Relaxed structures: Ag(001) on W2C(111) (ζ-Fe2N structure)

The metal film is strained to fit the substrate, and the learned potential PET-MAD placed it. DFT then relaxed the substrate's upper half and the film's two nearest planes, with the rest of the film rigid.

The substrate's slab alone (24 C and 48 W atoms), relaxed in r2SCAN+rVV10:
72
Lattice="3.8487 6.9967 0 -10.1765 6.9967 0 0 0 27.3355" pbc="T T F"
C -6.449 4.571 5.5
C 0.563 4.571 5.5
W -6.677 6.705 5.623
W 0.336 6.705 5.623
C -7.973 8.263 5.622
C -0.96 8.263 5.622
W -4.371 4.711 5.773
W -7.534 11.707 5.773
W -1.429 4.457 6.158
W -4.593 11.454 6.158
C -1.279 2.38 6.342
C -2.898 6.001 6.308
C -4.443 9.376 6.342
C -6.062 12.998 6.308
W 0.819 2.601 6.373
W -2.344 9.598 6.373
W -3.351 2.369 6.717
W -6.515 9.366 6.717
W -4.382 7.369 6.924
W 2.631 7.369 6.924
W -8.499 7.06 7.44
W -1.487 7.06 7.44
W -6.206 5.139 7.73
W 0.807 5.139 7.73
W -3.382 4.931 8.267
W -6.545 11.927 8.267
W -1.152 3.022 8.517
W -4.316 10.019 8.517
C -3.234 2.855 8.732
C -4.818 6.405 8.719
C 2.195 6.405 8.719
C -6.398 9.852 8.732
W -8.479 9.723 8.983
W -1.467 9.723 8.983
W -6.231 7.821 9.302
W 0.782 7.821 9.302
C 0.277 4.201 9.532
C -8.317 7.7 9.532
C -1.305 7.7 9.532
C -2.887 11.198 9.532
W -0.229 0.566 9.735
W -3.393 7.562 9.735
W -8.189 5.631 10.059
W -1.177 5.631 10.059
W -5.248 5.298 10.501
W 1.765 5.298 10.501
W -3.038 3.55 10.735
W -6.202 10.547 10.735
W -0.26 3.199 11.271
W -3.424 10.196 11.271
W -8.159 8.275 11.574
W -1.146 8.275 11.574
C -0.082 1.09 11.736
C -3.246 8.086 11.736
W -5.372 7.981 11.976
W 1.641 7.981 11.976
W -3.08 6.01 12.23
W -6.244 13.007 12.23
W -7.297 5.757 12.554
W -0.284 5.757 12.554
C -5.187 6.027 12.636
C 1.826 6.027 12.636
C -6.767 9.397 12.686
C 0.245 9.397 12.686
W -5.034 3.949 12.847
W 1.979 3.949 12.847
W -2.127 3.69 13.253
W -5.291 10.687 13.253
C -0.032 3.896 13.536
C -3.196 10.892 13.536
W 0.087 1.893 13.553
W -3.077 8.89 13.553

The strained film alone (48 Ag atoms), relaxed in r2SCAN+rVV10:
48
Lattice="3.8487 6.9967 0 -10.1765 6.9967 0 0 0 27.3355" pbc="T T F"
Ag -0.721 0.971 15.705
Ag -4.113 3.303 15.705
Ag -1.455 3.886 15.705
Ag 1.203 4.469 15.705
Ag -7.505 5.635 15.705
Ag -4.847 6.218 15.705
Ag -2.189 6.801 15.705
Ag 0.47 7.385 15.705
Ag -8.239 8.551 15.705
Ag -5.581 9.134 15.705
Ag -2.923 9.717 15.705
Ag -6.315 12.049 15.705
Ag -2.416 2.137 17.727
Ag 0.242 2.72 17.727
Ag -5.809 4.47 17.727
Ag -3.15 5.053 17.727
Ag -0.492 5.636 17.727
Ag 2.166 6.219 17.727
Ag -9.201 6.802 17.727
Ag -6.542 7.385 17.727
Ag -3.884 7.968 17.727
Ag -1.226 8.551 17.727
Ag -7.276 10.3 17.727
Ag -4.618 10.883 17.727
Ag -0.718 0.973 19.779
Ag -4.11 3.305 19.779
Ag -1.452 3.888 19.779
Ag 1.206 4.471 19.779
Ag -7.502 5.638 19.779
Ag -4.844 6.221 19.779
Ag -2.186 6.804 19.779
Ag 0.472 7.387 19.779
Ag -8.236 8.553 19.779
Ag -5.578 9.136 19.779
Ag -2.92 9.719 19.779
Ag -6.312 12.051 19.779
Ag -2.414 2.139 21.817
Ag 0.244 2.722 21.817
Ag -5.806 4.471 21.817
Ag -3.148 5.054 21.817
Ag -0.49 5.638 21.817
Ag 2.169 6.221 21.817
Ag -9.198 6.804 21.817
Ag -6.54 7.387 21.817
Ag -3.882 7.97 21.817
Ag -1.224 8.553 21.817
Ag -7.274 10.302 21.817
Ag -4.616 10.885 21.817
